Relaxed point defects in NiP3 (Im-3)

Each is one defect in a periodic cell, named by the atoms that it adds and removes. Nearby atoms may have rearranged, and its site needn't be the most stable one. Unless it was free, the lattice is the bulk crystal's, which may come from another functional.

One interstitial H atom (HNi8P24), relaxed in r2SCAN with the lattice free:
33
Lattice="-0.0084 -7.7991 0 0 0 7.8066 -7.8287 -7.8075 7.8066" pbc="T T T"
P -0.022 -4.985 1.114
Ni -1.925 -5.841 1.958
P -1.116 -7.793 2.772
P -1.134 -5.002 3.901
P -1.135 -2.776 3.901
P -3.909 -8.921 5.009
P -1.116 -7.793 5.029
P -3.919 -6.664 5.021
Ni -5.857 -9.785 5.845
Ni -1.925 -5.841 5.844
Ni -1.966 -9.741 5.855
P -5.025 -11.746 6.679
P -0.022 -4.985 6.687
P -2.788 -3.9 6.675
P -5.028 -9.002 7.804
P -2.76 -8.817 7.804
H -7.1 -7.54 7.804
P -5.79 -6.927 7.804
P -2.719 -6.652 7.804
P -5.025 -11.746 8.929
P -7.826 -10.551 8.908
P -2.788 -3.9 8.933
Ni -5.921 -13.665 9.773
Ni -5.857 -9.785 9.763
Ni -1.966 -9.741 9.753
P -3.909 -8.921 10.599
P -6.709 -7.83 10.594
P -3.919 -6.664 10.587
P -6.698 -12.813 11.707
P -6.695 -10.593 11.707
P -6.709 -7.83 12.821
Ni -5.921 -13.665 13.641
P -7.826 -10.551 14.507
